Relaxed structures: P3221 SiO2(10-10) on Pnma SrCaSi(001)

3 cells of SiO2(10-10) on 2 of SrCaSi(001), with [1-210] along [010]; the film is strained by +0.8% and −0.1% in the plane and −0.1% along its normal. The learned potential PET-MAD placed the film on the substrate, for up to three pairs of terminations. DFT then relaxed up to 6 Å on each side of the interface, with the rest of the substrate held and the rest of the film rigid, and the same atoms of each slab alone.

The interface (20 Ca, 90 O, 65 Si and 20 Sr atoms), relaxed in r2SCAN+rVV10:
195
Lattice="4.911 0 0 0 16.1323 0 0 0 56" pbc="T T F"
Sr 3.684 3.732 6.511
Sr 3.684 11.798 6.511
Si 1.227 1.974 7.325
Ca 1.221 7.08 7.339
Si 1.227 10.04 7.325
Ca 1.221 15.146 7.339
Ca 3.683 1.132 8.789
Ca 3.683 9.198 8.789
Si 3.678 6.144 8.943
Si 3.678 14.21 8.943
Sr 1.227 3.935 9.722
Sr 1.227 12.001 9.722
Sr 1.23 7.945 11.004
Sr 1.23 16.011 11.004
Si 3.683 2.153 11.677
Si 3.683 10.219 11.677
Ca 3.683 5.225 11.968
Ca 3.683 13.291 11.968
Ca 1.228 2.841 13.317
Ca 1.228 10.907 13.317
Si 1.228 5.913 13.608
Si 1.228 13.979 13.608
Sr 3.683 0.173 14.276
Sr 3.683 8.239 14.276
Sr 3.683 4.206 15.562
Sr 3.683 12.272 15.562
Si 1.228 1.88 16.229
Si 1.228 9.946 16.229
Ca 1.228 6.874 16.521
Ca 1.228 14.94 16.521
Ca 3.683 1.192 17.87
Ca 3.683 9.258 17.87
Si 3.683 6.186 18.161
Si 3.683 14.252 18.161
Sr 1.228 3.86 18.828
Sr 1.228 11.926 18.828
Sr 1.228 7.893 20.115
Sr 1.228 15.959 20.115
Si 3.683 2.153 20.782
Si 3.683 10.219 20.782
Ca 3.683 5.225 21.073
Ca 3.683 13.291 21.073
Ca 1.228 2.841 22.422
Ca 1.228 10.907 22.422
Si 1.228 5.913 22.714
Si 1.228 13.979 22.714
Sr 3.718 8.153 23.319
Sr 3.646 0.063 23.607
Sr 3.697 12.207 24.453
Si 1.221 9.852 25.048
Si 1.143 1.4 25.247
Ca 1.343 6.923 25.668
Sr 3.577 3.437 25.901
Ca 1.309 14.55 26.484
Ca 3.637 9.529 26.642
Si 3.744 12.909 27.291
Si 3.937 6.587 27.418
O 2.737 3.078 28.196
Ca 1.349 1.191 28.376
Sr 1.244 11.199 28.407
O 1.939 15.182 28.636
O 2.779 9.404 28.696
Sr 1.496 5.081 28.877
Si 2.964 14.024 29.141
Si 3.446 8.046 29.255
Si 3.793 2.733 29.419
O 2.338 7.153 30.169
O 2.118 12.923 30.172
O 4.041 14.668 30.238
O 2.694 1.707 30.276
O 3.662 4.108 30.451
O 4.421 8.673 30.528
O 0.541 11.108 31.006
O 0.596 0.479 31.213
O 0.627 5.704 31.293
Si 1.903 11.929 31.423
Si 4.378 9.971 31.502
O 2.977 10.745 31.521
Si 2.038 1.104 31.62
Si 1.909 6.663 31.632
Si 4.389 15.473 31.57
Si 4.236 4.838 31.77
O 3.045 16.13 32.211
O 3.058 5.774 32.328
O 1.613 7.851 32.632
O 1.815 2.267 32.717
O 1.842 12.692 32.838
O 0.068 14.585 32.765
O 4.696 3.913 32.988
O 4.662 9.555 33.054
Si 0.815 13.561 33.736
Si 0.745 2.872 33.751
Si 0.625 8.401 33.766
O 4.678 1.734 34.337
O 4.62 7.201 34.341
O 4.627 12.549 34.345
O 1.578 3.591 34.928
O 1.578 8.969 34.928
O 1.578 14.346 34.928
O 2.595 0.579 35.499
O 2.595 5.956 35.499
O 2.595 11.334 35.499
Si 4.071 1.189 35.724
Si 4.071 6.567 35.724
Si 4.071 11.944 35.724
Si 1.616 4.781 36.023
Si 1.616 10.159 36.023
Si 1.616 15.536 36.023
O 0.141 0.015 36.248
O 0.141 5.392 36.248
O 0.141 10.77 36.248
O 4.033 2.381 36.816
O 4.033 7.758 36.816
O 4.033 13.136 36.816
O 2.158 4.172 37.414
O 2.158 9.55 37.414
O 2.158 14.927 37.414
Si 3.097 2.985 37.981
Si 3.097 8.362 37.981
Si 3.097 13.74 37.981
O 2.158 1.798 38.55
O 2.158 7.175 38.55
O 2.158 12.553 38.55
O 4.034 3.591 39.145
O 4.034 8.969 39.145
O 4.034 14.346 39.145
O 0.14 0.579 39.715
O 0.14 5.956 39.715
O 0.14 11.334 39.715
Si 1.615 1.189 39.94
Si 1.615 6.567 39.94
Si 1.615 11.944 39.94
Si 4.072 4.781 40.24
Si 4.072 10.159 40.24
Si 4.072 15.536 40.24
O 2.596 0.015 40.464
O 2.596 5.392 40.464
O 2.596 10.77 40.464
O 1.578 2.381 41.032
O 1.578 7.758 41.032
O 1.578 13.136 41.032
O 4.613 4.172 41.631
O 4.613 9.55 41.631
O 4.613 14.927 41.631
Si 0.642 2.985 42.198
Si 0.642 8.362 42.198
Si 0.642 13.74 42.198
O 4.614 1.798 42.766
O 4.614 7.175 42.766
O 4.614 12.553 42.766
O 1.578 3.591 43.361
O 1.578 8.969 43.361
O 1.578 14.346 43.361
O 2.595 0.579 43.931
O 2.595 5.956 43.931
O 2.595 11.334 43.931
Si 4.071 1.189 44.157
Si 4.071 6.567 44.157
Si 4.071 11.944 44.157
Si 1.613 4.774 44.457
Si 1.613 10.151 44.457
Si 1.613 15.528 44.457
O 0.144 0.025 44.7
O 0.144 5.403 44.7
O 0.144 10.78 44.7
O 4.058 2.411 45.227
O 4.058 7.788 45.227
O 4.058 13.166 45.227
O 2.111 4.105 45.836
O 2.111 9.482 45.836
O 2.111 14.86 45.836
Si 3.116 2.983 46.41
Si 3.116 8.361 46.41
Si 3.116 13.738 46.41
O 2.434 1.71 47.096
O 2.434 7.088 47.096
O 2.434 12.465 47.096
O 4.047 3.761 47.509
O 4.047 9.138 47.509
O 4.047 14.516 47.509
O 0.876 0.146 48.365
Si 4.339 4.983 48.444
O 0.876 5.524 48.365
Si 4.339 10.361 48.444
O 0.876 10.901 48.365
Si 4.339 15.738 48.444
Si 1.944 1.398 48.662
Si 1.944 6.776 48.662
Si 1.944 12.153 48.662
O 3.244 0.432 49.198
O 3.244 5.81 49.198
O 3.244 11.187 49.198
O 1.462 2.609 49.464
O 1.462 7.986 49.464
O 1.462 13.364 49.464

The strained slab of P3221 SiO2(10-10) alone (90 O and 45 Si atoms), relaxed in r2SCAN+rVV10:
135
Lattice="4.911 0 0 0 16.1323 0 0 0 34.56" pbc="T T F"
O 2.163 4.399 7.171
O 2.163 9.776 7.172
O 2.157 15.157 7.177
Si 2.776 3.369 8.088
Si 2.776 8.746 8.088
Si 2.774 14.125 8.09
O 2.207 1.916 8.452
O 2.207 7.293 8.452
O 2.207 12.671 8.453
O 4.028 3.645 9.079
O 4.029 9.022 9.079
O 4.028 14.4 9.079
O 0.219 0.633 9.622
O 0.219 6.01 9.622
O 0.219 11.388 9.622
Si 1.68 1.264 9.832
Si 1.68 6.641 9.832
Si 1.68 12.019 9.832
Si 4.141 4.862 10.152
Si 4.141 10.24 10.152
Si 4.141 15.618 10.152
O 2.671 0.111 10.379
O 2.671 5.488 10.378
O 2.671 10.866 10.378
O 1.617 2.458 10.932
O 1.617 7.836 10.932
O 1.617 13.213 10.932
O 4.667 4.248 11.547
O 4.667 9.626 11.547
O 4.667 15.003 11.547
Si 0.687 3.052 12.109
Si 0.687 8.43 12.11
Si 0.687 13.807 12.109
O 4.66 1.864 12.68
O 4.66 7.242 12.68
O 4.66 12.619 12.68
O 1.621 3.659 13.276
O 1.621 9.037 13.276
O 1.621 14.414 13.276
O 2.638 0.647 13.846
O 2.638 6.024 13.846
O 2.638 11.402 13.846
Si 4.113 1.258 14.072
Si 4.113 6.635 14.072
Si 4.113 12.012 14.072
Si 1.659 4.849 14.371
Si 1.659 10.227 14.371
Si 1.659 15.604 14.371
O 0.183 0.083 14.595
O 0.183 5.46 14.595
O 0.183 10.838 14.595
O 4.076 2.449 15.163
O 4.076 7.827 15.163
O 4.076 13.204 15.163
O 2.2 4.24 15.762
O 2.2 9.618 15.762
O 2.2 14.995 15.762
Si 3.14 3.053 16.329
Si 3.14 8.43 16.329
Si 3.14 13.808 16.329
O 2.201 1.866 16.897
O 2.201 7.243 16.897
O 2.201 12.621 16.897
O 4.076 3.659 17.492
O 4.076 9.037 17.492
O 4.076 14.414 17.492
O 0.183 0.647 18.063
O 0.183 6.024 18.063
O 0.183 11.402 18.063
Si 1.658 1.258 18.288
Si 1.658 6.635 18.288
Si 1.658 12.012 18.288
Si 4.114 4.849 18.587
Si 4.114 10.227 18.587
Si 4.114 15.604 18.587
O 2.639 0.083 18.812
O 2.639 5.46 18.812
O 2.639 10.838 18.812
O 1.621 2.449 19.38
O 1.621 7.827 19.38
O 1.621 13.204 19.38
O 4.656 4.24 19.978
O 4.656 9.618 19.978
O 4.656 14.995 19.978
Si 0.685 3.053 20.545
Si 0.685 8.43 20.545
Si 0.685 13.808 20.545
O 4.656 1.866 21.114
O 4.656 7.243 21.114
O 4.656 12.621 21.114
O 1.621 3.659 21.709
O 1.621 9.037 21.709
O 1.621 14.414 21.709
O 2.638 0.647 22.279
O 2.638 6.024 22.279
O 2.638 11.402 22.279
Si 4.113 1.258 22.504
Si 4.113 6.635 22.504
Si 4.113 12.012 22.504
Si 1.656 4.842 22.805
Si 1.656 10.219 22.805
Si 1.656 15.597 22.805
O 0.187 0.093 23.048
O 0.187 5.471 23.048
O 0.187 10.848 23.048
O 4.1 2.479 23.574
O 4.1 7.856 23.574
O 4.1 13.234 23.574
O 2.154 4.173 24.184
O 2.154 9.55 24.184
O 2.154 14.928 24.184
Si 3.159 3.051 24.757
Si 3.159 8.429 24.757
Si 3.159 13.806 24.757
O 2.477 1.778 25.444
O 2.477 7.156 25.444
O 2.477 12.533 25.444
O 4.089 3.829 25.856
O 4.089 9.206 25.856
O 4.089 14.584 25.856
O 0.919 0.215 26.712
O 0.919 5.592 26.712
O 0.919 10.97 26.712
Si 4.381 5.051 26.792
Si 4.381 10.429 26.792
Si 4.381 15.806 26.792
Si 1.986 1.466 27.009
Si 1.986 6.844 27.009
Si 1.986 12.221 27.009
O 3.287 0.5 27.545
O 3.287 5.878 27.545
O 3.287 11.255 27.545
O 1.504 2.677 27.812
O 1.504 8.054 27.812
O 1.504 13.432 27.812

The interface (20 Ca, 90 O, 65 Si and 20 Sr atoms), relaxed in r2SCAN+rVV10:
195
Lattice="4.911 0 0 0 16.1323 0 0 0 57.6" pbc="T T F"
Sr 3.684 3.732 7.11
Sr 3.684 11.798 7.11
Si 1.227 1.974 7.924
Ca 1.221 7.08 7.938
Si 1.227 10.04 7.924
Ca 1.221 15.146 7.938
Ca 3.683 1.132 9.387
Ca 3.683 9.198 9.387
Si 3.678 6.144 9.542
Si 3.678 14.21 9.542
Sr 1.227 3.935 10.321
Sr 1.227 12.001 10.321
Sr 1.23 7.945 11.603
Sr 1.23 16.011 11.603
Si 3.683 2.153 12.276
Si 3.683 10.219 12.276
Ca 3.683 5.225 12.567
Ca 3.683 13.291 12.567
Ca 1.228 2.841 13.916
Ca 1.228 10.907 13.916
Si 1.228 5.913 14.207
Si 1.228 13.979 14.207
Sr 3.683 0.173 14.875
Sr 3.683 8.239 14.875
Sr 3.683 4.206 16.161
Sr 3.683 12.272 16.161
Si 1.228 1.88 16.828
Si 1.228 9.946 16.828
Ca 1.228 6.874 17.12
Ca 1.228 14.94 17.12
Ca 3.683 1.192 18.468
Ca 3.683 9.258 18.468
Si 3.683 6.186 18.76
Si 3.683 14.252 18.76
Sr 1.228 3.86 19.427
Sr 1.228 11.926 19.427
Sr 1.228 7.893 20.714
Sr 1.228 15.959 20.714
Si 3.683 2.153 21.381
Si 3.683 10.219 21.381
Ca 3.683 5.225 21.672
Ca 3.683 13.291 21.672
Ca 1.228 2.841 23.021
Ca 1.228 10.907 23.021
Si 1.228 5.913 23.313
Si 1.228 13.979 23.313
Sr 3.699 8.243 24.09
Sr 3.671 0.101 24.176
Sr 3.658 12.115 25.222
Sr 3.7 4.114 25.285
Si 1.249 9.901 25.726
Si 1.23 1.668 25.79
Ca 1.266 6.974 26.271
Ca 1.158 15.038 27.039
Si 3.745 6.126 27.673
Si 3.621 13.463 27.903
Ca 3.789 9.114 28.014
Sr 1.193 3.861 28.239
Sr 1.123 11.764 28.58
Ca 3.599 0.266 28.997
O 0.949 9.547 29.067
O 1.01 15.851 29.336
O 3.026 8.271 29.989
O 0.355 5.3 30.067
Si 4.164 6.763 30.054
Si 3.327 13.291 30.205
Si 3.29 2.651 30.444
Si 1.541 8.833 30.399
O 1.684 13.53 30.429
O 1.702 3.185 30.552
Si 0.854 14.922 30.654
O 0.455 7.69 30.765
O 4.176 14.543 30.895
O 3.244 1.08 31.138
O 3.512 11.929 31.134
Si 0.624 4.228 31.244
O 3.19 6.069 31.187
O 4.17 3.437 31.593
O 1.742 10.026 31.576
O 1.418 15.559 32.023
Si 2.603 11.198 32.324
Si 2.496 0.542 32.492
O 1.308 4.816 32.564
Si 2.511 5.908 32.609
O 1.693 12.373 33.029
O 1.692 1.804 33.07
O 1.846 7.287 33.084
O 3.555 10.624 33.512
O 3.517 16.071 33.587
O 3.585 5.39 33.695
O 4.616 8.363 34.239
O 4.641 13.762 34.195
O 4.588 2.958 34.277
Si 1.199 13.101 34.402
Si 1.166 2.399 34.469
Si 1.181 7.771 34.459
Si 3.633 4.165 34.738
Si 3.633 9.542 34.738
Si 3.633 14.92 34.738
O 2.158 3.554 34.962
O 2.158 8.931 34.962
O 2.158 14.309 34.962
O 1.139 1.188 35.53
O 1.139 6.565 35.53
O 1.139 11.942 35.53
O 4.175 4.774 36.129
O 4.175 10.151 36.129
O 4.175 15.528 36.129
Si 0.203 0.584 36.696
Si 0.203 5.961 36.696
Si 0.203 11.339 36.696
O 4.175 1.771 37.264
O 4.175 7.148 37.264
O 4.175 12.526 37.264
O 1.14 5.354 37.859
O 1.14 10.732 37.859
O 1.14 16.109 37.859
O 2.157 2.99 38.43
O 2.157 8.367 38.43
O 2.157 13.744 38.43
Si 3.632 2.379 38.655
Si 3.632 7.757 38.655
Si 3.632 13.134 38.655
Si 1.178 4.165 38.954
Si 1.178 9.542 38.954
Si 1.178 14.92 38.954
O 4.613 3.554 39.179
O 4.613 8.931 39.179
O 4.613 14.309 39.179
O 3.595 1.188 39.747
O 3.595 6.565 39.747
O 3.595 11.942 39.747
O 1.719 4.774 40.345
O 1.719 10.151 40.345
O 1.719 15.528 40.345
Si 2.659 0.584 40.912
Si 2.659 5.961 40.912
Si 2.659 11.339 40.912
O 1.72 1.771 41.48
O 1.72 7.148 41.48
O 1.72 12.526 41.48
O 3.595 5.354 42.076
O 3.595 10.732 42.076
O 3.595 16.109 42.076
O 4.612 2.99 42.646
O 4.612 8.367 42.646
O 4.612 13.744 42.646
Si 1.177 2.379 42.871
Si 1.177 7.757 42.871
Si 1.177 13.134 42.871
Si 3.633 4.165 43.17
Si 3.633 9.542 43.17
Si 3.633 14.92 43.17
O 2.158 3.554 43.395
O 2.158 8.931 43.395
O 2.158 14.309 43.395
O 1.139 1.188 43.963
O 1.139 6.565 43.963
O 1.139 11.942 43.963
O 4.174 4.773 44.564
O 4.174 10.15 44.564
O 4.174 15.528 44.564
Si 0.207 0.58 45.127
Si 0.207 5.957 45.127
Si 0.207 11.335 45.127
O 4.192 1.765 45.72
O 4.192 7.142 45.72
O 4.192 12.52 45.72
O 1.146 5.355 46.291
O 1.146 10.732 46.291
O 1.146 16.11 46.291
O 2.196 3.01 46.881
O 2.196 8.387 46.881
O 2.196 13.764 46.881
Si 3.665 2.385 47.108
Si 3.665 7.762 47.108
Si 3.665 13.14 47.108
Si 1.205 4.176 47.395
Si 1.205 9.553 47.395
Si 1.205 14.93 47.395
O 4.66 3.535 47.638
O 4.66 8.913 47.638
O 4.66 14.29 47.638
O 3.554 1.189 48.206
O 3.554 6.567 48.206
O 3.554 11.944 48.206
O 1.731 4.814 48.783
O 1.731 10.192 48.783
O 1.731 15.569 48.783
Si 2.411 0.8 49.284
Si 2.411 6.178 49.284
Si 2.411 11.555 49.284
O 1.986 1.62 50.475
O 1.986 6.997 50.475
O 1.986 12.375 50.475

The strained slab of P3221 SiO2(10-10) alone (90 O and 45 Si atoms), relaxed in r2SCAN+rVV10:
135
Lattice="4.911 0 0 0 16.1323 0 0 0 35.84" pbc="T T F"
O 1.781 10.237 7.178
O 0.5 5.999 7.856
O 2.207 3.626 7.958
O 3.62 8.329 7.974
O 2.228 14.226 7.962
O 1.28 0.796 8.106
Si 2.285 9.337 8.296
Si 1.243 15.446 8.503
Si 1.088 4.721 8.61
Si 4.784 7.438 8.591
Si 3.369 2.953 8.807
O 4.729 3.719 8.905
O 4.721 14.816 8.94
O 1.217 8.201 8.952
Si 3.326 14.074 9.14
O 3.472 1.648 9.686
O 2.603 10.176 9.757
O 4.066 6.705 9.889
O 3.569 12.689 9.875
O 1.941 5.012 9.967
O 2.297 15.348 10.021
Si 2.84 11.428 10.685
Si 2.743 0.647 10.769
Si 2.864 6.138 10.752
O 1.602 1.624 11.347
O 1.611 12.338 11.327
O 1.833 7.176 11.385
O 3.616 5.317 11.921
O 3.666 0.057 11.95
O 3.642 10.827 11.991
O 4.62 2.987 12.487
O 4.629 8.369 12.495
O 4.657 13.799 12.462
Si 1.178 2.375 12.732
Si 1.198 7.769 12.725
Si 1.194 13.093 12.685
Si 3.647 4.171 13.02
Si 3.647 9.548 13.02
Si 3.647 14.926 13.02
O 2.171 3.56 13.245
O 2.171 8.937 13.245
O 2.171 14.315 13.245
O 1.153 1.194 13.813
O 1.153 6.571 13.813
O 1.153 11.948 13.813
O 4.188 4.78 14.412
O 4.188 10.157 14.412
O 4.188 15.534 14.412
Si 0.217 0.59 14.978
Si 0.217 5.967 14.978
Si 0.217 11.345 14.978
O 4.189 1.777 15.547
O 4.189 7.154 15.547
O 4.189 12.532 15.547
O 1.153 5.361 16.142
O 1.153 10.738 16.142
O 1.153 16.115 16.142
O 2.17 2.995 16.712
O 2.17 8.373 16.712
O 2.17 13.75 16.712
Si 3.645 2.385 16.937
Si 3.645 7.763 16.937
Si 3.645 13.14 16.937
Si 1.191 4.171 17.237
Si 1.191 9.548 17.237
Si 1.191 14.926 17.237
O 4.626 3.56 17.461
O 4.626 8.937 17.461
O 4.626 14.315 17.461
O 3.608 1.194 18.029
O 3.608 6.571 18.029
O 3.608 11.948 18.029
O 1.733 4.78 18.628
O 1.733 10.157 18.628
O 1.733 15.534 18.628
Si 2.672 0.59 19.195
Si 2.672 5.967 19.195
Si 2.672 11.345 19.195
O 1.733 1.777 19.763
O 1.733 7.154 19.763
O 1.733 12.532 19.763
O 3.608 5.361 20.358
O 3.608 10.738 20.358
O 3.608 16.115 20.358
O 4.626 2.995 20.928
O 4.626 8.373 20.928
O 4.626 13.75 20.928
Si 1.19 2.385 21.154
Si 1.19 7.763 21.154
Si 1.19 13.14 21.154
Si 3.647 4.171 21.453
Si 3.647 9.548 21.453
Si 3.647 14.926 21.453
O 2.171 3.56 21.678
O 2.171 8.937 21.678
O 2.171 14.315 21.678
O 1.153 1.194 22.246
O 1.153 6.571 22.246
O 1.153 11.948 22.246
O 4.188 4.779 22.847
O 4.188 10.156 22.847
O 4.188 15.534 22.847
Si 0.22 0.586 23.409
Si 0.22 5.963 23.409
Si 0.22 11.341 23.409
O 4.205 1.771 24.003
O 4.205 7.148 24.003
O 4.205 12.526 24.003
O 1.159 5.361 24.573
O 1.159 10.738 24.573
O 1.159 16.116 24.573
O 2.209 3.016 25.163
O 2.209 8.393 25.163
O 2.209 13.771 25.163
Si 3.678 2.391 25.391
Si 3.678 7.768 25.391
Si 3.678 13.146 25.391
Si 1.218 4.181 25.678
Si 1.218 9.559 25.678
Si 1.218 14.936 25.678
O 4.673 3.541 25.921
O 4.673 8.919 25.921
O 4.673 14.296 25.921
O 3.567 1.195 26.489
O 3.567 6.573 26.489
O 3.567 11.95 26.489
O 1.744 4.82 27.066
O 1.744 10.198 27.066
O 1.744 15.575 27.066
Si 2.424 0.806 27.567
Si 2.424 6.184 27.567
Si 2.424 11.561 27.567
O 1.999 1.626 28.757
O 1.999 7.003 28.757
O 1.999 12.381 28.757
